Relaxed structures from a DFT study of a Ge vacancy near the interface of SiO2 on Si0.75Ge0.25(001) strained to Si

They can include metastable forms and reference structures, such as a clean host or a free molecule. Learned potentials proposed many of the starting structures, and made any amorphous part.

A periodic cell (Ge19H6O69Si113), relaxed in HSE06:
207
Lattice="10.8886 0 0 0 10.8886 0 0.5327 0.1803 30.2467" pbc="T T T"
O 2.816 8.194 0.184
O 8.319 2.711 0.286
Si 1.663 7.096 0.625
Si 1.277 1.284 0.727
Si 4.408 4.128 0.65
Si 3.932 9.319 0.656
Si 7.242 1.568 0.792
Si 7.46 7.382 0.792
Si 9.153 9.113 0.763
Si 9.434 3.778 0.869
Si 2.82 5.418 1.873
Si 2.804 0.026 1.994
Si 8.312 5.522 1.999
Si 0.093 8.196 1.988
Si 5.58 8.202 1.965
Si 5.668 2.767 2.071
Si 8.287 10.848 2.115
Si 0.04 2.6 2.201
Si 4.197 1.4 3.339
Si 1.499 4.067 3.332
Si 4.202 6.776 3.285
Si 6.985 4.144 3.42
Si 9.692 6.804 3.396
Si 1.46 9.542 3.371
Si 6.849 9.547 3.425
Si 9.604 1.273 3.542
Si 2.865 2.757 4.727
Si 2.862 8.164 4.677
Si 8.286 8.181 4.727
Si 8.298 2.748 4.797
Ge 0.132 5.403 4.773
Ge 5.519 5.436 4.77
Ge 5.494 10.906 4.801
Ge 0.111 10.81 4.865
Ge 1.522 6.824 6.15
Ge 1.511 1.391 6.167
Ge 6.915 1.401 6.194
Si 4.169 4.069 6.185
Si 9.65 4.051 6.192
Ge 6.933 6.83 6.163
Si 4.144 9.493 6.157
Si 9.593 9.465 6.213
Si 8.29 5.415 7.535
Si 5.527 8.181 7.543
Si 2.834 10.865 7.546
Si 5.527 2.741 7.569
Si 11 2.718 7.57
Si 2.844 5.437 7.569
Si 10.985 8.139 7.551
Si 8.273 10.871 7.565
Si 4.176 1.356 8.898
Si 9.621 1.362 8.922
Si 1.487 4.055 8.921
Si 6.926 4.073 8.909
Si 4.179 6.83 8.928
Si 9.633 6.771 8.9
Si 1.46 9.508 8.893
Si 6.901 9.512 8.912
Si 8.275 8.136 10.238
Si 2.87 2.724 10.282
Si 8.268 2.722 10.291
Ge 5.545 5.427 10.298
Ge 10.968 5.385 10.307
Si 2.826 8.21 10.291
Ge 10.973 10.848 10.301
Ge 5.508 10.868 10.301
Ge 1.516 1.352 11.687
Ge 6.887 1.377 11.714
Si 9.582 4.045 11.721
Si 4.196 4.054 11.705
Ge 1.498 6.79 11.678
Ge 6.922 6.836 11.718
Si 4.143 9.542 11.737
Si 9.574 9.46 11.651
Si 10.985 2.689 13.024
Si 10.921 8.106 13.015
Si 8.21 10.78 13.02
Si 5.534 2.748 13.143
Si 8.222 5.389 13.119
Si 2.929 5.475 13.064
Si 5.489 8.176 13.078
Si 2.858 10.924 13.176
Si 9.634 1.223 14.266
Si 1.51 4.078 14.29
Si 1.436 9.406 14.337
Si 9.526 6.828 14.433
Si 4.422 6.656 14.508
Si 6.825 9.508 14.46
Si 4.185 1.468 14.6
Si 6.901 4.064 14.566
Si 2.96 8.125 15.629
Si 10.913 10.703 15.63
Si 8.358 2.572 15.671
Ge 10.95 5.347 15.672
Si 8.104 8.088 15.839
Si 3.03 3.175 15.851
Ge 5.557 10.939 15.956
O 3.964 4.476 16.162
Si 5.549 5.058 16.266
O 1.048 0.829 16.419
Si 1.461 6.829 16.797
Si 10.038 3.585 16.94
Si 3.965 9.578 17.134
Si 9.355 9.641 17.05
Si 7.336 1.125 17.207
O 2.338 2.788 17.308
Si 0.867 2.082 17.427
O 5.916 4.003 17.54
Ge 6.765 6.902 17.497
O 8.381 10.826 17.619
H 2.973 10.441 17.828
H 9.607 4.039 18.27
O 1.062 7.203 18.305
O 9.995 8.932 18.382
O 7.03 1.929 18.598
Si 5.352 8.472 18.612
O 0.449 1.434 18.845
Si 6.522 3.446 18.904
O 9.609 6.428 19.24
Si 10.632 7.673 19.159
O 7.723 4.423 19.424
O 6.012 9.764 19.41
Si 8.027 6.028 19.451
O 4.697 7.527 19.791
O 5.427 3.366 20.084
Si 10.912 1.317 20.391
O 11.168 8.177 20.589
O 4.738 0.888 20.718
O 9.313 1.168 20.673
Si 5.648 10.454 20.836
O 7.745 6.492 20.996
O 0.704 10.835 20.953
O 0.516 2.673 21.082
Si 4.652 2.447 21.157
O 3.116 2.894 21.188
Si 4.53 7.765 21.388
Si 10.958 9.467 21.549
O 7.029 10.886 21.533
O 1.595 5.008 21.663
O 4.83 9.334 21.69
O 9.357 9.667 21.711
Si 8.594 0.205 21.771
O 3.025 7.327 21.766
Si 1.73 3.384 21.857
O 5.537 6.86 22.261
Si 7.023 6.253 22.426
O 5.323 2.641 22.618
Si 2.325 6.122 22.58
O 6.98 4.68 22.817
O 0.753 9.192 22.972
O 8.789 0.821 23.246
O 1.558 2.902 23.38
O 3.474 5.294 23.353
Si 6.21 3.516 23.643
O 7.739 7.044 23.641
O 1.332 6.742 23.684
H 2.007 3.343 24.105
Si 0.671 8.129 24.178
O 7.206 2.528 24.436
Si 8.097 1.197 24.646
O 10.044 7.816 24.554
O 5.295 4.216 24.786
Si 3.951 5.094 24.871
Si 8.607 7.279 24.982
O 7.181 10.836 25.162
O 1.417 8.735 25.453
O 2.748 4.247 25.562
O 4.176 6.526 25.564
O 9.3 1.519 25.676
O 8.742 5.868 25.779
O 7.972 8.42 25.948
O 5.451 8.842 25.968
Si 6.882 9.596 26.171
H 2.904 10.638 26.193
O 0.76 2.709 26.387
Si 4.575 7.653 26.656
Si 2.177 9.46 26.675
Si 10.146 2.253 26.831
Si 2.028 3.59 26.853
O 9.364 3.631 27.207
Si 8.978 5.209 27.238
O 3.243 8.357 27.251
O 3.117 2.65 27.578
O 5.293 4.182 27.655
O 6.903 10.225 27.668
O 1.611 4.788 27.838
O 5.419 6.86 27.797
O 1.096 9.94 27.785
O 10.323 1.159 28.022
O 5.358 1.478 28.005
O 10.182 6.039 27.961
O 7.609 5.367 28.071
Si 4.564 2.857 28.26
Si 6.03 5.463 28.35
Si 6.138 0.262 28.749
Si 0.576 5.536 28.82
Si 11.018 10.78 28.776
O 9.929 9.768 29.434
O 1.387 6.729 29.544
H 7.713 7.319 29.606
O 5.095 10.221 29.57
O 7.207 0.955 29.732
O 4.404 3.165 29.841
O 10.908 4.471 29.887
H 2.394 2.434 30.049
O 5.777 5.375 29.954
O 0.958 0.414 30.053

A periodic cell (Ge19H6O69Si113, charge -1, net moment 1 μB), relaxed in HSE06:
207
Lattice="10.8886 0 0 0 10.8886 0 0.5327 0.1803 30.2467" pbc="T T T"
O 2.834 8.18 0.183
O 8.338 2.697 0.288
Si 1.677 7.087 0.629
Si 1.292 1.27 0.732
Si 4.421 4.125 0.651
Si 3.953 9.305 0.657
Si 7.257 1.555 0.79
Si 7.477 7.368 0.799
Si 9.167 9.102 0.768
Si 9.451 3.765 0.873
Si 2.833 5.407 1.878
Si 8.331 5.508 2.005
Si 0.109 8.185 1.991
Si 5.596 8.185 1.971
Si 2.822 10.899 1.995
Si 5.683 2.756 2.067
Si 8.299 10.835 2.118
Si 0.058 2.587 2.205
Si 4.218 1.383 3.339
Si 1.52 4.05 3.339
Si 4.219 6.755 3.293
Si 7.005 4.124 3.42
Si 9.714 6.789 3.402
Si 1.48 9.525 3.374
Si 6.867 9.53 3.432
Si 9.623 1.255 3.545
Si 2.887 2.735 4.732
Si 2.879 8.145 4.682
Si 8.307 8.162 4.735
Si 8.316 2.728 4.802
Ge 0.153 5.386 4.781
Ge 5.539 5.409 4.774
Ge 5.513 10.889 4.806
Ge 0.129 10.791 4.869
Ge 1.532 1.368 6.171
Ge 6.938 1.378 6.202
Si 4.199 4.035 6.195
Si 9.67 4.031 6.195
Ge 1.546 6.804 6.16
Ge 6.951 6.806 6.164
Si 9.617 9.444 6.223
Si 4.163 9.472 6.161
Si 8.308 5.393 7.538
Si 5.546 8.156 7.543
Si 5.551 2.703 7.592
Si 11.021 2.696 7.572
Si 2.879 5.415 7.569
Si 11.007 8.117 7.566
Si 2.852 10.839 7.553
Si 8.295 10.848 7.575
Si 4.198 1.306 8.922
Si 9.648 1.339 8.93
Si 1.52 4.034 8.909
Si 6.955 4.047 8.918
Si 9.645 6.749 8.908
Si 4.209 6.803 8.939
Si 1.486 9.484 8.911
Si 6.92 9.479 8.914
Si 2.891 2.701 10.277
Si 8.303 2.703 10.303
Ge 5.585 5.409 10.31
Ge 11.001 5.362 10.29
Si 8.288 8.115 10.254
Si 2.85 8.173 10.308
Ge 5.517 10.79 10.33
Ge 10.997 10.826 10.315
Ge 1.552 1.332 11.688
Ge 6.91 1.334 11.691
Si 4.215 4.039 11.693
Si 9.65 4.019 11.722
Ge 1.493 6.775 11.687
Si 9.596 9.435 11.663
Ge 6.97 6.791 11.752
Si 4.172 9.442 11.802
Si 11.04 2.674 13.048
Si 10.924 8.087 13.046
Si 8.22 10.755 13.022
Si 5.55 2.712 13.105
Si 2.899 5.419 13.051
Si 8.343 5.396 13.13
Si 5.52 8.05 13.182
Si 2.882 10.892 13.166
Si 9.637 1.23 14.252
Si 1.435 9.429 14.326
Si 6.992 4.005 14.426
Si 1.545 4.053 14.358
Si 9.613 6.798 14.544
Si 6.862 9.466 14.474
Si 4.2 1.454 14.568
Si 4.262 6.596 14.598
Si 10.901 10.717 15.632
Si 8.412 2.616 15.681
Si 2.844 8.163 15.687
Ge 11.137 5.429 15.793
Si 3.168 3.194 15.856
Si 8.121 8.08 15.893
Ge 5.58 10.924 15.909
O 1.059 0.826 16.404
Si 4.505 5.097 16.655
Si 10.12 3.628 16.928
Si 7.319 1.157 17.148
Si 1.885 6.598 17.11
Si 3.978 9.608 17.113
Si 9.351 9.673 17.072
O 2.42 2.743 17.298
Si 0.927 2.09 17.405
O 3.221 5.732 17.53
Ge 6.64 6.936 17.461
O 8.377 10.884 17.64
O 5.407 4.152 17.678
H 3.015 10.538 17.762
H 9.648 3.993 18.277
O 6.841 2.059 18.428
O 10.075 8.964 18.361
O 1.127 7.124 18.453
Si 5.391 8.566 18.62
O 0.491 1.454 18.834
Si 6.33 3.544 18.855
Si 10.652 7.659 19.133
O 7.593 4.498 19.222
O 9.557 6.464 19.162
Si 7.958 6.103 19.35
O 5.979 9.887 19.443
O 4.745 7.62 19.819
O 5.445 3.384 20.192
Si 10.91 1.344 20.363
O 9.304 1.22 20.644
O 11.075 8.176 20.613
O 4.662 0.921 20.809
Si 5.624 10.52 20.883
O 0.662 10.849 20.944
O 7.739 6.436 20.956
O 0.504 2.699 21.073
Si 4.621 2.481 21.231
O 3.097 2.959 21.25
Si 4.572 7.809 21.408
Si 10.895 9.487 21.532
O 7.001 11.014 21.557
O 1.568 5.062 21.671
O 9.299 9.727 21.716
Si 8.575 0.285 21.759
O 3.062 7.362 21.781
O 4.875 9.369 21.762
Si 1.686 3.437 21.865
O 5.569 6.883 22.282
Si 7.048 6.246 22.396
Si 2.334 6.163 22.572
O 5.28 2.661 22.703
O 6.984 4.681 22.834
O 0.69 9.229 22.965
O 8.793 0.903 23.237
O 1.472 2.973 23.393
O 3.467 5.31 23.353
O 7.815 7.031 23.597
Si 6.205 3.544 23.681
O 1.356 6.794 23.687
H 1.958 3.395 24.105
Si 0.681 8.173 24.173
O 7.194 2.553 24.489
Si 8.098 1.224 24.646
O 10.08 7.828 24.627
O 5.306 4.275 24.819
Si 3.942 5.122 24.869
Si 8.626 7.276 24.967
O 7.195 10.841 25.145
O 1.459 8.811 25.418
O 2.75 4.258 25.566
O 4.142 6.556 25.567
O 9.3 1.521 25.69
O 8.746 5.867 25.777
O 7.952 8.408 25.919
O 5.442 8.861 25.97
Si 6.884 9.602 26.15
H 2.932 10.684 26.246
O 0.765 2.71 26.398
Si 4.567 7.671 26.657
Si 2.191 9.495 26.677
Si 10.149 2.257 26.839
Si 2.036 3.594 26.852
O 9.368 3.636 27.215
Si 8.982 5.214 27.237
O 3.242 8.381 27.261
O 3.126 2.653 27.577
O 5.304 4.178 27.659
O 6.916 10.229 27.651
O 1.618 4.789 27.841
O 5.414 6.862 27.789
O 1.089 9.948 27.778
O 10.324 1.166 28.035
O 5.362 1.471 28.012
O 10.186 6.04 27.968
O 7.611 5.378 28.069
Si 4.572 2.855 28.261
Si 6.032 5.469 28.345
Si 6.153 0.254 28.744
Si 0.581 5.533 28.823
Si 11.02 10.782 28.779
O 9.935 9.765 29.438
O 1.395 6.723 29.549
H 7.733 7.306 29.612
O 5.12 10.204 29.569
O 7.225 0.947 29.724
O 4.413 3.164 29.841
O 10.918 4.462 29.888
O 5.78 5.378 29.95
O 0.968 0.407 30.055
H 2.411 2.418 30.053

A periodic cell (Ge19H6O69Si113, charge -2), relaxed in HSE06:
207
Lattice="10.8886 0 0 0 10.8886 0 0.5327 0.1803 30.2467" pbc="T T T"
O 2.833 8.175 0.176
O 8.336 2.691 0.283
Si 1.677 7.082 0.631
Si 1.294 1.267 0.734
Si 4.423 4.123 0.651
Si 3.951 9.299 0.656
Si 7.255 1.55 0.792
Si 7.478 7.365 0.8
Si 9.168 9.1 0.769
Si 9.448 3.76 0.875
Si 2.834 5.402 1.878
Si 8.33 5.502 2.007
Si 0.109 8.181 1.992
Si 5.595 8.18 1.972
Si 2.82 10.893 1.996
Si 5.683 2.752 2.068
Si 8.297 10.831 2.12
Si 0.055 2.58 2.206
Si 4.217 1.378 3.341
Si 1.518 4.044 3.34
Si 4.218 6.751 3.296
Si 7.003 4.119 3.426
Si 9.713 6.783 3.404
Si 1.479 9.52 3.379
Si 6.866 9.525 3.435
Si 9.62 1.25 3.549
Si 2.885 2.73 4.735
Si 2.877 8.139 4.688
Si 8.305 8.156 4.738
Si 8.314 2.722 4.808
Ge 0.152 5.38 4.784
Ge 5.535 5.404 4.781
Ge 5.512 10.884 4.81
Ge 0.128 10.786 4.875
Ge 1.532 1.365 6.177
Ge 6.936 1.371 6.21
Si 4.194 4.029 6.203
Si 9.669 4.025 6.201
Ge 1.543 6.798 6.167
Ge 6.951 6.8 6.169
Si 9.613 9.437 6.228
Si 4.162 9.467 6.167
Si 8.305 5.385 7.545
Si 5.544 8.15 7.549
Si 0.133 2.691 7.579
Si 5.549 2.698 7.6
Si 2.872 5.407 7.58
Si 11.002 8.109 7.572
Si 2.852 10.836 7.56
Si 8.291 10.838 7.584
Si 4.197 1.303 8.932
Si 9.645 1.334 8.933
Si 1.512 4.031 8.927
Si 6.952 4.042 8.928
Si 9.64 6.741 8.918
Si 4.207 6.795 8.944
Si 1.483 9.479 8.912
Si 6.914 9.47 8.927
Si 2.898 2.705 10.29
Si 8.302 2.693 10.31
Ge 10.98 5.348 10.312
Ge 5.58 5.405 10.323
Si 8.275 8.097 10.268
Si 2.846 8.166 10.308
Ge 5.518 10.789 10.343
Ge 10.994 10.82 10.317
Ge 1.553 1.328 11.686
Ge 6.899 1.342 11.705
Si 4.235 4.023 11.72
Ge 1.492 6.766 11.687
Si 9.592 9.422 11.662
Si 9.617 4.019 11.752
Ge 6.979 6.76 11.784
Si 4.168 9.432 11.805
Si 11.035 2.668 13.038
Si 10.912 8.069 13.043
Si 8.224 10.753 13.012
Si 5.619 2.757 13.147
Si 2.906 5.422 13.053
Si 8.259 5.308 13.206
Si 5.513 8.038 13.184
Si 2.879 10.888 13.164
Si 9.612 1.253 14.253
Si 1.542 4.053 14.342
Si 1.404 9.441 14.315
Si 4.214 1.464 14.534
Si 9.588 6.766 14.52
Si 6.857 9.467 14.461
Si 4.227 6.631 14.621
Si 6.77 4.175 14.658
Si 8.351 2.664 15.605
Si 10.879 10.734 15.608
Si 2.807 8.195 15.679
Si 3.182 3.201 15.827
Ge 11.129 5.424 15.782
Si 8.122 8.078 15.872
Ge 5.581 10.935 15.894
O 1.056 0.807 16.404
Si 4.546 5.103 16.582
Si 10.089 3.606 16.879
Si 9.343 9.68 17.048
Si 7.336 1.184 17.107
Si 1.894 6.59 17.086
Si 3.973 9.623 17.099
O 2.415 2.75 17.264
Si 0.922 2.098 17.368
Ge 6.634 6.936 17.43
O 3.232 5.731 17.48
O 8.374 10.894 17.624
O 5.347 4.192 17.738
H 3.042 10.562 17.782
H 9.642 3.976 18.238
O 10.075 8.966 18.339
O 6.833 2.075 18.393
O 1.129 7.11 18.44
Si 5.386 8.562 18.594
O 0.502 1.486 18.823
Si 6.319 3.552 18.84
O 9.553 6.466 19.148
Si 10.653 7.656 19.101
O 7.588 4.503 19.214
Si 7.952 6.106 19.323
O 5.973 9.879 19.438
O 4.735 7.62 19.805
O 5.482 3.357 20.214
Si 10.913 1.348 20.339
O 9.306 1.221 20.631
O 11.071 8.173 20.589
O 4.652 0.905 20.828
O 7.744 6.434 20.944
Si 5.624 10.508 20.875
O 0.661 10.847 20.917
O 0.505 2.686 21.086
Si 4.63 2.469 21.231
O 3.106 2.958 21.246
Si 4.573 7.801 21.389
Si 10.896 9.484 21.502
O 7.001 11.009 21.549
Si 8.577 0.285 21.741
O 1.567 5.053 21.669
O 9.302 9.729 21.708
O 3.062 7.359 21.778
O 4.887 9.354 21.765
Si 1.693 3.428 21.859
O 5.562 6.863 22.265
Si 7.046 6.237 22.374
Si 2.333 6.16 22.561
O 5.269 2.65 22.717
O 6.986 4.673 22.826
O 0.694 9.226 22.94
O 8.79 0.904 23.223
O 1.488 2.971 23.393
O 3.462 5.306 23.352
O 7.8 7.022 23.59
Si 6.205 3.54 23.674
O 1.353 6.79 23.677
H 1.98 3.4 24.095
Si 0.676 8.174 24.148
O 7.195 2.554 24.489
Si 8.101 1.224 24.633
O 10.072 7.833 24.599
O 5.312 4.28 24.815
Si 3.946 5.122 24.863
Si 8.622 7.275 24.948
O 7.2 10.84 25.141
O 1.447 8.81 25.402
O 2.758 4.261 25.57
O 4.144 6.559 25.559
O 9.306 1.52 25.676
O 8.757 5.87 25.767
O 7.951 8.405 25.909
O 5.443 8.863 25.97
Si 6.888 9.601 26.145
H 2.922 10.68 26.229
O 0.767 2.71 26.395
Si 4.565 7.671 26.65
Si 2.181 9.491 26.66
Si 10.149 2.255 26.829
Si 2.039 3.593 26.851
O 9.367 3.635 27.203
Si 8.983 5.215 27.226
O 3.235 8.38 27.246
O 3.128 2.649 27.574
O 6.918 10.227 27.646
O 5.305 4.174 27.654
O 1.618 4.785 27.842
O 5.407 6.859 27.785
O 1.081 9.944 27.763
O 10.32 1.163 28.025
O 5.363 1.466 28.008
O 10.187 6.035 27.963
O 7.608 5.38 28.051
Si 4.574 2.851 28.259
Si 6.03 5.467 28.34
Si 6.154 0.249 28.743
Si 0.579 5.529 28.824
Si 11.02 10.781 28.772
O 9.938 9.767 29.437
O 1.393 6.719 29.547
H 7.735 7.303 29.612
O 5.121 10.197 29.564
O 7.225 0.944 29.72
O 4.417 3.162 29.837
O 10.911 4.457 29.883
O 5.783 5.373 29.943
O 0.98 0.411 30.035
H 2.417 2.422 30.064

A periodic cell (Ge19H6O69Si113, charge -2), relaxed in HSE06:
207
Lattice="10.8886 0 0 0 10.8886 0 0.5327 0.1803 30.2467" pbc="T T T"
O 2.823 8.183 0.175
O 8.325 2.699 0.285
Si 4.417 4.125 0.648
Si 1.669 7.088 0.63
Si 1.283 1.279 0.733
Si 3.94 9.308 0.657
Si 7.247 1.556 0.795
Si 7.467 7.375 0.799
Si 9.16 9.108 0.77
Si 9.435 3.769 0.881
Si 2.828 5.409 1.877
Si 2.808 0.014 1.995
Si 8.315 5.513 2.009
Si 0.1 8.188 1.993
Si 5.585 8.191 1.973
Si 5.673 2.758 2.069
Si 8.291 10.839 2.123
Si 0.044 2.59 2.21
Si 4.206 1.386 3.34
Si 1.51 4.054 3.342
Si 4.209 6.762 3.297
Si 6.989 4.13 3.429
Si 9.7 6.794 3.403
Si 1.468 9.53 3.38
Si 6.856 9.536 3.437
Si 9.611 1.261 3.555
Si 2.88 2.739 4.735
Si 2.868 8.151 4.689
Si 8.296 8.168 4.74
Si 8.302 2.735 4.811
Ge 0.14 5.394 4.783
Ge 5.525 5.419 4.786
Ge 5.503 10.896 4.812
Ge 0.121 10.798 4.88
Ge 1.529 1.379 6.18
Ge 6.925 1.386 6.213
Si 4.185 4.04 6.206
Si 9.659 4.04 6.203
Ge 1.529 6.813 6.167
Ge 6.945 6.814 6.176
Si 9.605 9.45 6.232
Si 4.152 9.48 6.169
Si 5.547 2.719 7.608
Si 11.014 2.708 7.578
Si 2.848 5.411 7.575
Si 8.301 5.401 7.555
Si 10.996 8.128 7.581
Si 5.535 8.164 7.551
Si 2.849 10.853 7.566
Si 8.285 10.855 7.585
Si 4.19 1.331 8.937
Si 9.642 1.354 8.931
Si 1.49 4.043 8.944
Si 6.956 4.057 8.946
Si 4.182 6.8 8.922
Si 9.639 6.755 8.928
Si 1.473 9.505 8.922
Si 6.905 9.492 8.925
Si 2.873 2.712 10.304
Si 8.324 2.712 10.329
Ge 5.539 5.407 10.306
Ge 10.97 5.368 10.346
Si 8.274 8.121 10.262
Si 2.839 8.174 10.292
Ge 5.524 10.827 10.341
Ge 10.992 10.863 10.331
Ge 1.551 1.345 11.739
Ge 6.922 1.364 11.718
Si 4.215 4.024 11.728
Ge 1.502 6.784 11.703
Ge 6.92 6.796 11.73
Si 9.589 9.455 11.656
Si 9.638 4.015 11.812
Si 4.151 9.467 11.759
Si 10.917 8.116 13.033
Si 8.24 10.778 13.036
Si 5.503 2.65 13.145
Si 2.928 5.449 13.075
Si 8.193 5.355 13.142
Si 5.502 8.116 13.133
Si 11.104 2.713 13.159
Si 2.922 10.897 13.173
Si 9.659 1.238 14.296
Si 1.457 9.43 14.332
Si 9.465 6.845 14.407
Si 1.584 4.175 14.485
Si 6.805 9.538 14.469
Si 4.01 1.588 14.605
Si 6.838 4.006 14.563
Si 4.331 6.644 14.569
Si 8.373 2.593 15.688
Ge 10.902 5.511 15.671
Si 2.832 8.096 15.677
Si 10.963 10.739 15.661
Si 8.091 8.121 15.829
Ge 5.482 0.122 15.869
Si 5.37 4.937 16.221
O 1.119 0.862 16.432
Si 3.052 4.008 16.4
Si 10.109 3.638 16.874
Si 1.635 6.583 16.996
Si 3.964 9.574 17.071
Si 9.365 9.661 17.05
Si 7.297 1.117 17.157
O 2.635 5.351 17.345
Si 0.979 2.152 17.398
O 2.461 2.828 17.447
Ge 6.72 6.859 17.417
O 5.711 4.013 17.621
O 8.352 10.829 17.599
H 3.011 10.42 17.843
H 9.683 4.013 18.237
O 1.075 7.2 18.401
O 9.972 8.954 18.404
Si 5.347 8.463 18.549
O 6.964 1.922 18.556
O 0.457 1.501 18.809
Si 6.473 3.432 18.893
Si 10.622 7.669 19.14
O 9.574 6.436 19.217
O 7.699 4.407 19.353
Si 7.996 6.02 19.374
O 5.998 9.753 19.391
O 4.703 7.529 19.764
O 5.471 3.338 20.165
Si 10.904 1.332 20.331
O 9.302 1.19 20.632
O 11.083 8.164 20.619
O 4.696 0.864 20.743
Si 5.636 10.441 20.805
O 0.671 10.834 20.899
O 7.713 6.442 20.954
O 0.504 2.654 21.099
Si 4.644 2.42 21.183
O 3.115 2.898 21.22
Si 4.536 7.755 21.348
Si 10.92 9.484 21.522
O 7.008 10.917 21.503
Si 8.57 0.251 21.735
O 1.573 5.004 21.658
O 3.025 7.329 21.744
O 4.851 9.315 21.689
O 9.329 9.713 21.743
Si 1.712 3.381 21.852
O 5.52 6.837 22.247
Si 7.007 6.224 22.379
Si 2.308 6.133 22.545
O 5.29 2.6 22.669
O 6.957 4.657 22.815
O 0.732 9.236 22.956
O 8.744 0.898 23.208
O 3.445 5.306 23.348
O 1.534 2.922 23.389
O 1.315 6.766 23.647
O 7.737 7.012 23.605
Si 6.182 3.51 23.653
H 1.999 3.379 24.092
Si 0.656 8.152 24.137
O 7.175 2.546 24.49
O 10.031 7.833 24.533
Si 8.082 1.218 24.63
O 5.272 4.235 24.788
Si 3.931 5.114 24.856
Si 8.597 7.272 24.939
O 7.189 10.835 25.148
O 1.402 8.737 25.43
O 2.733 4.273 25.57
O 4.158 6.545 25.552
O 9.3 1.521 25.658
O 8.757 5.871 25.758
O 7.948 8.403 25.913
O 5.438 8.858 25.971
Si 6.881 9.597 26.152
H 2.885 10.642 26.173
O 0.759 2.708 26.392
Si 4.562 7.663 26.647
Si 2.158 9.462 26.652
Si 10.139 2.252 26.818
Si 2.029 3.591 26.852
O 9.358 3.633 27.191
Si 8.981 5.214 27.219
O 3.228 8.367 27.238
O 3.127 2.648 27.562
O 5.305 4.175 27.645
O 6.912 10.223 27.653
O 5.403 6.858 27.786
O 1.078 9.942 27.763
O 1.612 4.775 27.854
O 10.307 1.157 28.01
O 5.361 1.468 28.004
O 7.607 5.384 28.044
O 10.187 6.033 27.952
Si 4.571 2.853 28.252
Si 6.029 5.465 28.337
Si 6.147 0.252 28.745
Si 0.573 5.53 28.826
Si 11.014 10.784 28.768
O 9.934 9.772 29.438
O 1.386 6.724 29.545
H 7.724 7.314 29.611
O 5.109 10.204 29.564
O 7.216 0.948 29.723
O 4.411 3.167 29.829
O 10.896 4.467 29.888
O 5.783 5.371 29.94
O 0.974 0.429 30.023
H 2.408 2.44 30.069
